Relaxed structures: Cmcm ScSi(001) on Fm-3m Co2MnSi(211)

2 cells of ScSi(001) on 1 of Co2MnSi(211), with [100] along [01-1]; the film is strained by −1.1% and −2.4% in the plane and +0.9% along its normal. The learned potential PET-MAD placed the film on the substrate, for up to three pairs of terminations. DFT then relaxed up to 6 Å on each side of the interface, with the rest of the substrate held and the rest of the film rigid, and the same atoms of each slab alone.

The interface (22 Co, 11 Mn, 14 Sc and 25 Si atoms), relaxed in r2SCAN+rVV10:
72
Lattice="3.9407 0 0 0 9.6527 0 0 0 38.4" pbc="T T F"
Co 0 0.804 7.009
Mn 0 3.218 7.009
Co 0 5.631 7.009
Si 0 8.044 7.009
Mn 1.97 0 8.146
Co 1.97 2.413 8.146
Si 1.97 4.826 8.146
Co 1.97 7.239 8.146
Si 0 1.609 9.284
Co 0 4.022 9.284
Mn 0 6.435 9.284
Co 0 8.848 9.284
Co 1.97 0.804 10.421
Mn 1.97 3.218 10.421
Co 1.97 5.631 10.421
Si 1.97 8.044 10.421
Mn 0 0 11.559
Co 0 2.413 11.559
Si 0 4.826 11.559
Co 0 7.239 11.559
Si 1.97 1.609 12.697
Co 1.97 4.022 12.697
Mn 1.97 6.435 12.697
Co 1.97 8.848 12.697
Co 0 0.802 13.846
Mn 0 3.204 13.826
Co 0 5.621 13.807
Si 0 8.056 13.835
Co 1.97 7.25 14.941
Mn 1.97 0.008 14.988
Co 1.97 2.425 15.022
Si 1.97 4.819 14.963
Mn 0 6.437 16.035
Si 0 1.591 16.118
Co 0 3.988 16.069
Co 0 8.863 16.148
Co 1.97 5.657 17.172
Si 1.97 8.023 17.237
Co 1.97 0.779 17.278
Mn 1.97 3.244 17.43
Si 0 4.855 18.145
Co 0 7.201 18.252
Co 3.94 2.336 18.414
Mn 3.94 9.597 18.549
Si 1.969 1.486 19.529
Sc 1.968 8.154 20.078
Si 3.938 6.195 20.252
Sc 3.936 3.557 20.516
Sc 3.937 0.771 21.819
Si 1.967 2.835 22.129
Si 3.938 7.731 22.102
Sc 1.967 5.602 22.197
Si 1.967 1.289 23.91
Sc 3.937 3.421 23.952
Si 3.937 6.18 23.969
Sc 1.967 8.278 23.953
Sc 3.937 0.763 25.814
Si 1.967 2.901 25.814
Sc 1.967 5.589 25.814
Si 3.937 7.727 25.814
Si 1.968 1.358 27.634
Sc 3.939 3.485 27.642
Si 3.939 6.184 27.634
Sc 1.968 8.311 27.642
Sc 3.938 0.787 29.503
Si 1.969 2.893 29.494
Sc 1.968 5.613 29.503
Si 3.939 7.72 29.494
Sc 3.939 3.457 31.299
Sc 1.969 8.284 31.299
Si 1.969 1.511 31.406
Si 3.939 6.337 31.406

The strained slab of Cmcm ScSi(001) alone (14 Sc and 14 Si atoms), relaxed in r2SCAN+rVV10:
28
Lattice="3.9407 0 0 0 9.6527 0 0 0 25.6" pbc="T T F"
Si 1.959 1.401 7.145
Si 3.929 6.227 7.145
Sc 3.929 3.342 7.268
Sc 1.959 8.169 7.268
Sc 3.929 0.671 9.059
Si 1.959 2.756 9.066
Sc 1.959 5.497 9.059
Si 3.929 7.583 9.066
Sc 3.929 3.345 10.935
Sc 1.958 8.171 10.935
Si 1.958 1.216 10.952
Si 3.929 6.042 10.952
Sc 3.929 0.649 12.802
Si 1.958 2.787 12.802
Sc 1.958 5.476 12.802
Si 3.929 7.614 12.802
Si 1.96 1.244 14.623
Sc 3.93 3.371 14.631
Si 3.93 6.071 14.623
Sc 1.96 8.197 14.631
Sc 3.93 0.673 16.492
Si 1.96 2.78 16.482
Sc 1.96 5.499 16.492
Si 3.931 7.606 16.482
Sc 3.931 3.344 18.287
Sc 1.96 8.17 18.287
Si 1.96 1.397 18.394
Si 3.931 6.224 18.394
